Relaxed point defects in BaTeSeSr2Be2O3 (R3)

Each is one defect in a periodic cell, named by the atoms that it adds and removes. Nearby atoms may have rearranged, and its site needn't be the most stable one. Unless it was free, the lattice is the bulk crystal's, which may come from another functional.

One O vacancy (Ba6Be12O17Se6Sr12Te6, charge +2), loosely relaxed in r2SCAN:
59
Lattice="4.8449 -8.3916 0 2.4224 1.3986 11.1073 -9.6897 -8.3916 0" pbc="T T T"
Ba -4.912 -8.387 0.016
Ba 4.848 -8.361 0.098
Te -0.028 -11.223 2.045
Te -2.459 -6.977 2.036
Te 0.003 -2.858 2.024
Te -4.873 -11.152 2.071
Te -7.279 -7.007 2.159
Te 2.382 -6.957 2.455
Sr 2.42 -10.057 3.907
Sr -0.271 -5.546 3.894
Sr -4.723 -13.816 3.997
Sr -2.419 -9.797 3.983
Sr -4.853 -5.602 4.028
Sr -7.264 -9.861 4.06
Be 2.628 -7.356 5.085
O 1.531 -8.18 5.612
O 3.993 -7.104 5.6
O -3.301 -11.348 5.733
Be 0.015 -11.177 5.748
Be 0.008 -8.372 5.72
Be 4.869 -8.386 5.71
O -0.877 -7.114 5.72
Be -7.234 -6.992 5.68
Be -2.423 -7.01 5.721
O -0.633 -1.384 5.7
O -3.004 -13.983 5.757
Be -2.388 -12.579 5.824
O -0.865 -12.425 5.806
O 1.546 -11.333 5.793
Be -4.821 -11.196 5.811
O -0.607 -9.773 5.751
Be -4.827 -8.417 5.84
O -3.297 -8.263 5.77
O -5.717 -7.167 5.793
O -3.029 -5.601 5.797
O -0.875 -4.05 5.792
Be 0.007 -2.786 5.808
O 1.541 0.166 5.773
O -5.483 -9.815 5.857
Be -2.42 -4.194 5.881
O 3.972 -4.074 5.923
O 1.526 -2.958 5.951
Be 2.613 -3.818 6.493
Sr -2.404 -9.809 7.52
Sr 2.392 -9.695 7.484
Sr 4.961 -5.726 7.52
Sr -0.265 -5.652 7.626
Sr -4.866 -5.605 7.55
Sr 2.429 -1.116 7.632
Se 2.384 -4.268 8.804
Se -0.02 -8.373 9.223
Se -2.468 -4.163 9.198
Se -2.467 -12.626 9.251
Se -4.864 -8.378 9.296
Se 4.81 -8.352 9.283
Ba -0.065 -2.786 11.038
Ba -4.806 -11.173 11.092
Ba -0.043 -11.205 11.102
Ba 2.375 -7.029 11.104

One O vacancy (Ba6Be12O17Se6Sr12Te6, charge +1, atomic moments summing to 0.4 μB), loosely relaxed in r2SCAN:
59
Lattice="4.8449 -8.3916 0 2.4224 1.3986 11.1073 -9.6897 -8.3916 0" pbc="T T T"
Ba -2.434 -12.589 -0.001
Ba -4.872 -8.391 0.009
Ba 4.83 -8.366 0.03
Te -4.858 -11.192 2.09
Te 0.003 -11.184 2.079
Te -7.266 -7.014 2.127
Te -2.436 -6.99 2.059
Te -0.005 -2.816 2.078
Te 2.384 -6.95 2.162
Sr -0.096 -5.565 3.949
Sr -4.813 -13.939 3.997
Sr -7.273 -9.83 4.018
Sr -2.411 -9.793 3.985
Sr 2.415 -9.809 3.982
Sr -4.85 -5.594 3.998
O -3.027 -13.987 5.746
O -3.302 -11.341 5.746
Be 0.014 -11.175 5.717
O -0.893 -7.113 5.741
Be 2.496 -7.062 5.683
Be -7.249 -6.998 5.687
Be -2.432 -6.993 5.705
Be -2.401 -12.584 5.799
O -0.874 -12.425 5.762
O 1.546 -11.319 5.763
Be -4.825 -11.195 5.754
O -5.481 -9.81 5.789
O -0.615 -9.772 5.752
Be -4.836 -8.408 5.807
Be -0.011 -8.366 5.806
Be 4.86 -8.399 5.805
O -3.305 -8.252 5.753
O 1.52 -8.176 5.777
O -5.727 -7.157 5.76
O 3.978 -7.12 5.757
O -3.058 -5.591 5.766
Be -2.427 -4.191 5.821
O -0.888 -4.063 5.778
O 3.982 -4.075 5.848
O 1.518 -2.995 5.838
Be -0.007 -2.807 5.763
O -0.633 -1.399 5.762
O 1.537 0.148 5.762
Be 2.516 -4.068 6.149
Sr -2.416 -9.801 7.515
Sr 2.408 -9.788 7.541
Sr -4.859 -5.599 7.518
Sr -0.157 -5.626 7.585
Sr 4.956 -5.644 7.554
Sr 2.431 -1.292 7.563
Se 2.406 -4.246 8.981
Se -2.428 -12.585 9.25
Se -4.854 -8.385 9.239
Se -0.033 -8.399 9.244
Se 4.845 -8.382 9.244
Se -2.456 -4.203 9.248
Ba 2.412 -6.999 11.07
Ba -0.019 -2.795 11.052
Ba 4.839 -2.802 11.08

One Se vacancy (Ba6Be12O18Se5Sr12Te6, charge +2), loosely relaxed in r2SCAN:
59
Lattice="4.8449 -8.3916 0 2.4224 1.3986 11.1073 -9.6897 -8.3916 0" pbc="T T T"
Ba -7.249 -12.59 0.012
Ba -2.415 -12.558 0.004
Ba -9.472 -8.267 0.122
Ba -0.186 -8.297 0.135
Ba -2.449 -4.415 0.134
Te 0.046 -11.147 2.041
Te 2.435 -7.048 2.036
Te -0.033 -2.771 2.023
Te -4.845 -11.204 2.119
Te -7.215 -6.95 2.148
Te -2.486 -7.032 2.175
Sr -4.876 -14.019 3.999
Sr -7.286 -9.761 3.965
Sr -2.409 -9.824 4.023
Sr 2.46 -9.794 3.979
Sr -4.849 -5.567 4.023
Sr 0.031 -5.581 4
Be -4.827 -11.164 5.612
O -5.451 -9.768 5.642
O -3.071 -13.996 5.745
O -0.904 -12.444 5.747
O 1.509 -11.378 5.665
Be -0.017 -11.204 5.674
O 1.545 -8.239 5.727
O -0.876 -7.132 5.722
Be -2.405 -7.001 5.706
O 1.797 -5.595 5.729
Be 2.393 -4.188 5.748
O -0.898 -4.037 5.732
O 3.92 -3.985 5.707
O 1.514 -2.931 5.705
Be -2.422 -12.603 5.798
O -3.323 -11.357 5.79
O -0.604 -9.792 5.798
Be -4.821 -8.368 5.764
Be 0.011 -8.378 5.773
O -3.295 -8.248 5.766
O -5.737 -7.138 5.772
Be -7.267 -7 5.778
Be 2.437 -6.991 5.785
O -3.05 -5.612 5.77
Be -2.419 -4.219 5.762
Be -0.015 -2.785 5.778
Be 4.845 -8.389 5.959
O 3.965 -7.125 5.979
O -0.651 -1.392 5.974
O 1.534 0.136 5.952
Sr 2.191 -9.901 7.443
Sr 2.625 -1.529 7.427
Sr -2.408 -9.79 7.533
Sr -4.83 -5.603 7.522
Sr -0.018 -5.592 7.489
Sr 4.869 -5.343 7.462
Se -2.414 -12.627 9.24
Se -4.885 -8.408 9.224
Se 0.036 -8.356 9.248
Se -2.396 -4.158 9.242
Se 2.404 -4.201 9.241
Ba -2.448 -7.034 11.088

One Se vacancy (Ba6Be12O18Se5Sr12Te6, charge +1, atomic moments summing to 0.2 μB), loosely relaxed in r2SCAN:
59
Lattice="4.8449 -8.3916 0 2.4224 1.3986 11.1073 -9.6897 -8.3916 0" pbc="T T T"
Ba -7.256 -12.586 0.005
Ba -9.58 -8.332 0.049
Ba -0.099 -8.351 0.057
Ba -2.437 -4.306 0.058
Te -4.853 -11.195 2.113
Te 0.029 -11.17 2.074
Te -7.258 -6.976 2.12
Te -2.439 -7.007 2.125
Te 2.428 -7.019 2.071
Te -0.014 -2.783 2.07
Sr -4.86 -13.99 4.005
Sr -7.273 -9.777 4.001
Sr -2.411 -9.798 4.013
Sr 2.433 -9.797 4.001
Sr -4.847 -5.586 4.016
Sr 0.012 -5.581 4.012
O 1.522 -11.356 5.73
Be -4.836 -11.175 5.682
Be -0.005 -11.193 5.696
O -5.469 -9.78 5.725
O -0.882 -7.137 5.743
Be -2.413 -6.993 5.717
O 1.523 -2.941 5.746
Be -0.006 -2.791 5.749
O -3.063 -13.988 5.759
Be -2.418 -12.593 5.803
O -0.893 -12.439 5.752
O -3.317 -11.346 5.774
O -0.628 -9.793 5.781
Be -4.835 -8.38 5.799
Be 0.003 -8.388 5.797
O -3.307 -8.242 5.758
O 1.535 -8.238 5.754
O -5.738 -7.138 5.762
Be -7.267 -6.994 5.761
Be 2.43 -6.99 5.755
O -3.055 -5.599 5.761
O 1.793 -5.592 5.752
Be -2.416 -4.206 5.791
Be 2.414 -4.191 5.789
O -0.89 -4.044 5.751
O 3.945 -4.022 5.754
Be 4.852 -8.389 5.884
O 3.96 -7.139 5.862
O -0.64 -1.391 5.857
O 1.536 0.14 5.855
Sr -2.414 -9.783 7.531
Sr 2.315 -9.844 7.494
Sr -4.834 -5.602 7.515
Sr -0.013 -5.598 7.518
Sr 4.861 -5.482 7.494
Sr 2.523 -1.456 7.472
Se -2.418 -12.601 9.232
Se -4.862 -8.396 9.227
Se 0.019 -8.375 9.236
Se -2.408 -4.182 9.233
Se 2.414 -4.198 9.231
Ba 0.004 -11.174 11.104
Ba -2.431 -7.017 11.085

One Te vacancy (Ba6Be12O18Se6Sr12Te5, charge +1, atomic moments summing to 0.2 μB), loosely relaxed in r2SCAN:
59
Lattice="4.8449 -8.3916 0 2.4224 1.3986 11.1073 -9.6897 -8.3916 0" pbc="T T T"
Ba -7.263 -12.579 0.001
Te -4.81 -11.194 2.095
Te -7.248 -6.957 2.1
Te -2.41 -6.995 2.093
Te 2.398 -7.028 2.089
Te -0.038 -2.801 2.092
Sr -4.852 -13.994 4.012
Sr -7.267 -9.791 4.001
Sr -2.469 -9.766 4.026
Sr 2.472 -9.757 4.029
Sr -4.832 -5.65 4.039
Sr 0.01 -5.589 4.016
O -0.893 -12.437 5.696
O 1.529 -11.336 5.7
Be -4.843 -11.194 5.737
Be 0.001 -11.191 5.684
O -0.631 -9.792 5.699
Be -7.268 -6.988 5.737
Be -2.417 -6.991 5.736
Be 2.427 -6.991 5.738
Be 0.007 -2.806 5.728
O -3.063 -13.984 5.772
Be -2.425 -12.587 5.801
O -3.312 -11.332 5.772
O -5.476 -9.794 5.765
Be -4.848 -8.395 5.839
Be 0.002 -8.391 5.808
Be 4.851 -8.391 5.832
O -3.319 -8.237 5.76
O 1.531 -8.24 5.776
O -5.736 -7.142 5.773
O -0.892 -7.143 5.777
O 3.955 -7.144 5.777
O -3.06 -5.597 5.784
O 1.788 -5.598 5.782
Be -2.422 -4.197 5.809
Be 2.424 -4.199 5.824
O -0.895 -4.049 5.778
O 3.953 -4.048 5.781
O 1.535 -2.945 5.773
O -0.625 -1.402 5.774
O 1.533 0.151 5.78
Sr -2.413 -9.783 7.526
Sr 2.422 -9.806 7.53
Sr -4.858 -5.585 7.522
Sr -0.009 -5.598 7.525
Sr 4.853 -5.599 7.52
Sr 2.428 -1.4 7.533
Se -2.403 -12.573 9.226
Se -4.839 -8.391 9.222
Se 0.021 -8.41 9.246
Se -2.426 -4.165 9.249
Se 4.822 -8.41 9.259
Se 2.406 -4.209 9.256
Ba -0.043 -11.209 11.055
Ba -7.261 -6.995 11.099
Ba -2.422 -6.997 11.091
Ba 2.421 -6.949 11.052
Ba 0.039 -2.823 11.06

One Ba vacancy (Ba5Be12O18Se6Sr12Te6, charge -2), loosely relaxed in r2SCAN:
59
Lattice="4.8449 -8.3916 0 2.4224 1.3986 11.1073 -9.6897 -8.3916 0" pbc="T T T"
Te -4.867 -11.186 2.115
Te -0.005 -11.211 2.085
Te -2.411 -6.993 2.062
Te -7.224 -6.964 2.196
Te 2.39 -6.945 2.159
Te -0.003 -2.857 2.158
Sr -4.845 -13.995 4.025
Sr -7.335 -9.786 4.019
Sr -2.424 -9.783 3.967
Sr 2.457 -9.762 3.959
Sr -4.814 -5.621 4.03
Sr 0.017 -5.591 4.029
O -0.897 -12.438 5.74
O -3.313 -11.324 5.693
O 1.538 -11.343 5.71
Be -4.846 -11.192 5.709
Be 0.009 -11.2 5.668
O -5.496 -9.798 5.746
O -0.613 -9.793 5.715
O -3.325 -8.245 5.672
Be -7.269 -6.986 5.73
Be -2.433 -6.998 5.735
Be 2.422 -6.981 5.747
O -0.652 -1.394 5.73
O -3.06 -13.983 5.803
Be -2.429 -12.576 5.825
Be -4.849 -8.403 5.814
Be 0.003 -8.387 5.79
O 1.53 -8.235 5.773
O -5.744 -7.148 5.81
O -0.903 -7.144 5.804
O 3.95 -7.137 5.779
O -3.06 -5.6 5.824
O 1.783 -5.585 5.83
Be -2.42 -4.2 5.848
O 3.962 -4.057 5.815
O -0.886 -4.048 5.846
O 1.528 -2.937 5.846
Be -0.002 -2.789 5.759
O 1.522 0.163 5.809
Be 4.834 -8.394 5.856
Be 2.43 -4.186 5.89
Sr -2.405 -9.778 7.485
Sr 2.403 -9.815 7.506
Sr -4.916 -5.605 7.585
Sr -0.016 -5.615 7.569
Sr 4.888 -5.62 7.58
Sr 2.454 -1.334 7.578
Se -2.428 -12.416 9.117
Se -4.693 -8.453 9.111
Se 4.701 -8.491 9.107
Se 0.013 -8.394 9.249
Se -2.453 -4.203 9.242
Se 2.429 -4.196 9.237
Ba -0.072 -11.272 11.103
Ba -4.839 -11.177 11.097
Ba -2.523 -6.999 11.105
Ba 2.525 -7.001 11.106
Ba 0.047 -2.724 11.103

One Ba vacancy (Ba5Be12O18Se6Sr12Te6, charge -1, atomic moments summing to 0.5 μB), loosely relaxed in r2SCAN:
59
Lattice="4.8449 -8.3916 0 2.4224 1.3986 11.1073 -9.6897 -8.3916 0" pbc="T T T"
Te -4.867 -11.186 2.104
Te -0.006 -11.218 2.082
Te -2.405 -6.957 2.072
Te 2.385 -6.899 2.119
Te 0.059 -2.829 2.09
Te -7.277 -7.003 2.161
Sr -4.841 -13.966 4.044
Sr -2.424 -9.79 3.958
Sr 2.424 -9.767 3.997
Sr -4.825 -5.633 4.047
Sr -7.282 -9.791 4.063
Sr -0.017 -5.606 4.086
O -0.885 -12.445 5.743
O -3.319 -11.346 5.702
O 1.534 -11.341 5.721
Be -4.847 -11.195 5.742
Be 0.005 -11.198 5.679
O -0.615 -9.792 5.712
O -3.322 -8.248 5.681
Be -7.27 -6.993 5.742
Be -2.439 -6.997 5.744
Be 2.424 -6.978 5.744
O -0.654 -1.401 5.718
O -3.056 -13.987 5.806
Be -2.416 -12.584 5.831
O -5.484 -9.798 5.786
Be -4.845 -8.397 5.83
Be 0.001 -8.39 5.803
O 1.527 -8.228 5.761
O -5.746 -7.146 5.811
O -0.908 -7.148 5.809
O 3.951 -7.134 5.779
O -3.063 -5.596 5.819
O 1.774 -5.587 5.831
Be -2.425 -4.199 5.842
O 3.959 -4.058 5.833
O -0.891 -4.043 5.824
Be 0.002 -2.789 5.764
O 1.518 0.159 5.824
Be 4.83 -8.397 5.852
Be 2.427 -4.191 5.902
O 1.53 -2.938 5.85
Sr -2.388 -9.766 7.481
Sr 2.389 -9.805 7.515
Sr -4.914 -5.617 7.579
Sr -0.013 -5.603 7.573
Sr 4.896 -5.636 7.588
Sr 2.449 -1.331 7.601
Se -2.416 -12.434 9.103
Se 4.695 -8.488 9.125
Se -4.691 -8.446 9.109
Se -2.448 -4.205 9.236
Se 2.432 -4.197 9.236
Se 0.011 -8.389 9.251
Ba -4.775 -11.163 11.006
Ba -0.076 -11.257 11.08
Ba -2.506 -7.012 11.081
Ba 2.489 -7.008 11.075
Ba 0.009 -2.74 11.05

One Be vacancy (Ba6Be11O18Se6Sr12Te6, charge -2), loosely relaxed in r2SCAN:
59
Lattice="4.8449 -8.3916 0 2.4224 1.3986 11.1073 -9.6897 -8.3916 0" pbc="T T T"
Ba -2.438 -12.57 0.005
Ba -4.876 -8.402 0.001
Ba -2.444 -4.213 0.078
Te 2.339 -6.933 1.954
Te -4.892 -11.114 2.05
Te 0.004 -11.126 2.148
Te -7.306 -7.011 2.056
Te -2.468 -6.995 2.128
Te 0.032 -2.777 2.074
Sr -4.874 -13.892 3.855
Sr -2.443 -9.776 4
Sr -0.014 -5.575 4.011
Sr -4.903 -5.535 3.984
Sr 2.735 -9.503 4.113
Sr 1.81 -1.059 4.491
O 3.818 -7.172 5.161
O -2.961 -13.935 5.524
Be 2.392 -6.977 5.56
Be -2.417 -12.531 5.741
O -3.332 -11.296 5.713
O 1.575 -11.326 5.743
Be -4.89 -11.203 5.746
Be 0.05 -11.153 5.706
O -0.913 -7.153 5.736
O -5.612 -7.082 5.69
Be -2.444 -7.008 5.7
O -3.074 -5.601 5.714
O -0.874 -12.385 5.788
O -5.546 -9.795 5.84
O -0.642 -9.785 5.77
Be -4.854 -8.416 5.818
Be -0.011 -8.395 5.83
O -3.309 -8.279 5.79
O 1.506 -8.218 5.845
Be -7.113 -6.883 5.848
O 1.759 -5.6 5.779
Be -2.411 -4.208 5.79
O -0.876 -4.172 5.831
O 4 -4.122 5.786
O -0.539 -1.552 5.804
Be 2.481 -4.241 5.883
Be 0.02 -2.925 5.864
O 1.56 -3.02 5.958
O -7.956 -7.969 6.428
Sr 4.937 -6.259 7.122
Sr -2.425 -9.837 7.5
Sr 2.576 -9.802 7.457
Sr 0.05 -5.665 7.535
Sr -4.797 -5.566 7.501
Sr 2.377 -1.432 7.702
Se -2.388 -12.612 9.185
Se -4.826 -8.36 9.242
Se -0.032 -8.419 9.241
Se -2.422 -4.205 9.255
Se 2.34 -4.248 9.328
Se 4.74 -8.476 9.434
Ba -4.846 -11.179 11.009
Ba 2.363 -6.993 11.098
Ba 7.232 -6.978 11.064

One interstitial O atom (Ba6Be12O19Se6Sr12Te6, charge -2), loosely relaxed in r2SCAN:
61
Lattice="4.8449 -8.3916 0 2.4224 1.3986 11.1073 -9.6897 -8.3916 0" pbc="T T T"
Ba -4.835 -8.392 0.04
Ba 0.008 -8.374 0.001
Ba -2.402 -4.216 0.011
Ba 2.408 -4.187 0.017
Ba -0.014 -0.03 0.021
Te -0.059 -11.232 1.921
Te -4.818 -11.228 2.062
Te -7.279 -6.951 2.066
Te -2.396 -7.004 2.15
Te 2.413 -7.002 2.132
Te -0.013 -2.798 2.153
Sr -4.839 -13.979 4.005
Sr -7.236 -9.764 4.025
Sr 0.003 -5.61 4.031
Sr -2.351 -9.877 4.054
Sr 2.284 -9.846 4.062
Sr -4.833 -5.514 4.059
O -0.952 -12.439 5.662
O 1.535 -11.414 5.668
O -0.586 -9.767 5.657
O 3.962 -7.139 5.748
Be 2.437 -6.998 5.735
Be -0.024 -2.791 5.73
O -3.096 -14.007 5.765
Be -2.448 -12.609 5.79
O -3.336 -11.352 5.808
Be -4.849 -11.169 5.764
O -5.495 -9.776 5.793
Be 0.002 -8.379 5.79
Be 4.82 -8.415 5.828
O -3.282 -8.293 5.801
O 1.534 -8.225 5.802
O -5.731 -7.134 5.806
O -0.879 -7.122 5.778
Be -7.261 -6.997 5.751
Be -2.419 -7.029 5.768
O -3.048 -5.629 5.81
O 1.813 -5.587 5.772
Be -2.407 -4.231 5.787
Be 2.418 -4.176 5.821
O -0.873 -4.074 5.752
O 3.943 -4.028 5.765
O 1.517 -2.93 5.778
O -0.679 -1.41 5.78
O 1.521 0.138 5.784
Be -4.814 -8.38 5.873
Be -0.007 -11.207 6.173
Sr 0.021 -5.589 7.534
Sr 4.814 -5.612 7.518
Sr 2.426 -1.377 7.538
Sr -2.181 -9.92 7.555
Sr 2.179 -9.949 7.564
Sr -4.847 -5.335 7.558
O -0.015 -11.201 7.851
Se 4.825 -8.419 9.239
Se 2.447 -4.158 9.233
Se -2.681 -12.749 9.339
Se -4.841 -8.394 9.274
Se 0.014 -8.138 9.33
Se -2.184 -4.321 9.327
Ba -0.008 -11.194 10.582

One interstitial Se atom (Ba6Be12O18Se7Sr12Te6, charge -2), loosely relaxed in r2SCAN:
61
Lattice="4.8449 -8.3916 0 2.4224 1.3986 11.1073 -9.6897 -8.3916 0" pbc="T T T"
Ba -2.406 -12.602 0.028
Ba -4.772 -8.366 0.032
Ba -2.372 -4.227 0.004
Ba 2.394 -4.199 0.019
Ba -0.038 -0.052 0.037
Te 0.056 -11.163 1.965
Te -4.878 -11.206 2.124
Te -7.288 -7.017 2.137
Te -2.334 -7.003 2.165
Te 2.413 -6.969 2.178
Te -0.008 -2.819 2.182
Sr -4.858 -13.987 4.042
Sr -2.379 -9.87 3.97
Sr -7.272 -9.798 4.038
Sr 2.356 -9.778 4.024
Sr -4.787 -5.56 3.959
Sr 0.014 -5.605 4.076
O -0.942 -12.452 5.489
O -0.624 -9.758 5.547
O 1.543 -11.373 5.577
Be -2.43 -12.596 5.739
Be -4.846 -11.187 5.742
O -3.324 -8.243 5.687
O -5.756 -7.154 5.689
Be -7.282 -6.994 5.695
Be -2.42 -6.998 5.702
Be -0.013 -2.805 5.733
O -3.085 -13.996 5.787
O -3.327 -11.341 5.783
Be -0.016 -11.202 5.824
O -5.487 -9.791 5.786
Be -4.848 -8.39 5.752
Be -0.006 -8.392 5.775
Be 4.832 -8.411 5.822
O 1.526 -8.236 5.814
O 3.95 -7.157 5.769
O -0.896 -7.134 5.817
Be 2.424 -7.002 5.756
O -3.061 -5.608 5.774
O 1.81 -5.595 5.806
Be -2.423 -4.204 5.762
Be 2.422 -4.19 5.847
O -0.886 -4.063 5.789
O 3.946 -4.039 5.775
O 1.523 -2.945 5.794
O -0.646 -1.411 5.759
O 1.52 0.14 5.774
Sr -2.445 -9.732 7.49
Sr -4.879 -5.631 7.487
Sr 4.811 -5.617 7.546
Sr 2.424 -1.385 7.541
Sr 2.385 -9.858 7.557
Sr 0.018 -5.589 7.587
Se -0.107 -11.236 8.212
Se -4.852 -8.384 9.247
Se 4.854 -8.446 9.22
Se 2.463 -4.127 9.205
Se -2.836 -12.87 9.444
Se 0.086 -8.032 9.411
Se -2.091 -4.332 9.412
Ba 2.475 -6.942 11.087

One interstitial Se atom (Ba6Be12O18Se7Sr12Te6, charge -1, atomic moments summing to 0.6 μB), loosely relaxed in r2SCAN:
61
Lattice="4.8449 -8.3916 0 2.4224 1.3986 11.1073 -9.6897 -8.3916 0" pbc="T T T"
Ba -4.769 -8.375 0.018
Ba 2.411 -4.183 0.044
Ba -0.013 -0.077 0.057
Ba -2.319 -12.576 0.218
Te 0.137 -11.145 2.042
Te -4.854 -11.19 2.127
Te -7.27 -7.049 2.123
Te -2.328 -7.008 2.115
Te 2.446 -6.992 2.142
Te 0.01 -2.819 2.174
Sr -4.801 -5.602 3.918
Sr -4.862 -14.002 4.015
Sr -2.354 -9.86 3.954
Sr -7.273 -9.808 4.037
Sr 0.014 -5.595 4.037
Sr 2.399 -9.791 4.078
O -0.928 -12.469 5.489
O -3.341 -8.211 5.604
Be -2.417 -6.98 5.625
Be -2.427 -12.596 5.732
Be -4.838 -11.189 5.72
O -0.643 -9.769 5.652
Be -4.863 -8.385 5.705
O -5.767 -7.152 5.677
Be -7.294 -6.993 5.69
Be 2.419 -7.003 5.75
O -3.054 -5.59 5.701
O 3.948 -4.038 5.747
O -3.091 -13.991 5.766
O -3.315 -11.333 5.77
O 1.514 -11.349 5.766
Be -0.051 -11.214 5.799
O -5.476 -9.791 5.779
Be -0.01 -8.389 5.799
O 1.52 -8.239 5.816
O 3.944 -7.157 5.763
O -0.902 -7.135 5.785
O 1.807 -5.593 5.781
Be -2.426 -4.19 5.791
Be 2.423 -4.188 5.833
O -0.896 -4.051 5.756
O 1.519 -2.944 5.806
Be -0.014 -2.799 5.765
O -0.66 -1.412 5.838
O 1.512 0.14 5.775
Be 4.826 -8.411 5.856
Sr -2.52 -9.627 7.444
Sr -4.802 -5.685 7.439
Sr 0.035 -5.575 7.549
Sr 4.806 -5.618 7.511
Sr 2.433 -1.38 7.537
Sr 2.321 -9.857 7.608
Se -0.452 -11.389 8.406
Se 4.862 -8.425 9.226
Se 2.503 -4.129 9.217
Se -4.85 -8.371 9.262
Se 0.117 -8.099 9.344
Se -2.149 -4.287 9.339
Se -2.732 -12.829 9.38
Ba 2.505 -6.936 11.101
Ba 0.077 -2.827 11.101

One interstitial Te atom (Ba6Be12O18Se6Sr12Te7, charge -2), loosely relaxed in r2SCAN:
61
Lattice="4.8449 -8.3916 0 2.4224 1.3986 11.1073 -9.6897 -8.3916 0" pbc="T T T"
Ba -2.41 -12.548 0.042
Ba -4.867 -8.472 0.059
Ba -0.172 -8.37 0.137
Ba 2.428 -4.207 0.094
Ba -0.011 -0.025 0.089
Ba -2.514 -4.36 0.161
Te -7.271 -6.996 2.019
Te -4.817 -11.235 2.22
Te -0.07 -11.183 2.231
Te 2.334 -7.04 2.181
Te -0.07 -2.857 2.184
Te -2.526 -7.063 2.294
Sr -4.86 -14.1 4.014
Sr -7.268 -9.777 4.007
Sr -2.477 -9.848 4.137
Sr 2.36 -9.814 4.053
Sr -4.997 -5.601 4.06
Sr -0.055 -5.627 4.084
O 1.42 0.108 5.547
O -3.101 -13.986 5.585
O -5.777 -7.212 5.6
O 3.886 -4.078 5.748
Be -0.071 -2.821 5.744
Be -2.486 -12.624 5.83
O 1.466 -11.391 5.772
Be -4.897 -11.229 5.753
Be -0.06 -11.23 5.782
O -5.528 -9.833 5.807
Be -4.895 -8.428 5.798
Be 4.774 -8.431 5.792
O 1.465 -8.262 5.801
O -0.953 -7.166 5.831
O 3.884 -7.17 5.825
Be -2.487 -7.031 5.767
Be 2.365 -7.018 5.786
O -3.12 -5.637 5.772
O 1.723 -5.621 5.831
Be -2.487 -4.248 5.833
Be 2.362 -4.22 5.808
O -0.957 -4.082 5.816
O 1.457 -2.979 5.751
O -0.734 -1.437 5.815
O -0.954 -12.463 5.865
O -3.375 -11.367 5.883
O -0.667 -9.821 5.862
Be -0.059 -8.413 5.883
O -3.36 -8.287 5.854
Be -7.336 -7.04 5.873
Sr 2.264 -9.876 7.546
Sr 4.785 -5.566 7.548
Sr -2.458 -9.815 7.646
Sr -4.887 -5.682 7.591
Sr -0.053 -5.603 7.586
Sr 2.372 -1.462 7.55
Se -7.36 -7.035 8.236
Se -0.024 -8.336 9.268
Se -2.464 -4.289 9.284
Se 2.351 -4.223 9.325
Se -2.399 -12.253 9.485
Se -4.569 -8.586 9.481
Te 4.439 -8.642 9.488

One interstitial Te atom (Ba6Be12O18Se6Sr12Te7, charge -1, atomic moments summing to 0.6 μB), relaxed in r2SCAN:
61
Lattice="4.8449 -8.3916 0 2.4224 1.3986 11.1073 -9.6897 -8.3916 0" pbc="T T T"
Ba -2.401 -12.553 0.043
Ba -4.847 -8.459 0.046
Ba 2.438 -4.204 0.066
Ba -0.151 -8.354 0.152
Ba -2.496 -4.366 0.158
Ba 0.058 0.009 0.244
Te -7.197 -6.98 2.09
Te -4.813 -11.237 2.179
Te -0.039 -11.199 2.194
Te 2.356 -7.012 2.179
Te -0.056 -2.875 2.166
Te -2.516 -7.049 2.284
Sr -4.842 -14.091 4.009
Sr -7.289 -9.816 3.964
Sr 2.356 -9.825 4.04
Sr -2.47 -9.84 4.108
Sr -4.95 -5.609 4.125
Sr -0.054 -5.632 4.09
O 1.434 0.085 5.542
O -3.117 -13.997 5.681
Be -4.894 -11.211 5.684
O -5.525 -9.818 5.737
O 3.87 -4.048 5.688
O 1.442 -2.987 5.724
Be -0.086 -2.824 5.737
O 1.461 -11.394 5.77
Be -0.064 -11.232 5.784
O -0.666 -9.82 5.844
Be -4.898 -8.417 5.825
Be 4.779 -8.433 5.783
O -3.366 -8.285 5.822
O 1.469 -8.263 5.782
O -5.801 -7.187 5.778
O -0.956 -7.168 5.843
O 3.897 -7.164 5.821
Be -2.49 -7.029 5.803
Be 2.374 -7.023 5.772
O 1.732 -5.626 5.831
Be 2.347 -4.222 5.767
O -0.967 -4.086 5.82
O -0.737 -1.435 5.806
Be -2.49 -12.62 5.852
O -0.961 -12.464 5.872
O -3.381 -11.367 5.851
Be -0.056 -8.411 5.871
Be -7.369 -7.053 5.851
O -3.138 -5.642 5.865
Be -2.497 -4.252 5.874
Sr 2.27 -9.872 7.522
Sr 4.72 -5.473 7.512
Sr 2.44 -1.538 7.487
Sr -2.436 -9.805 7.615
Sr -4.967 -5.693 7.643
Sr -0.053 -5.605 7.585
Se -7.64 -7.186 8.398
Se 0.005 -8.345 9.285
Se -2.465 -4.262 9.289
Se 2.36 -4.209 9.322
Se -2.377 -12.31 9.409
Te 4.542 -8.59 9.429
Se -4.602 -8.534 9.403
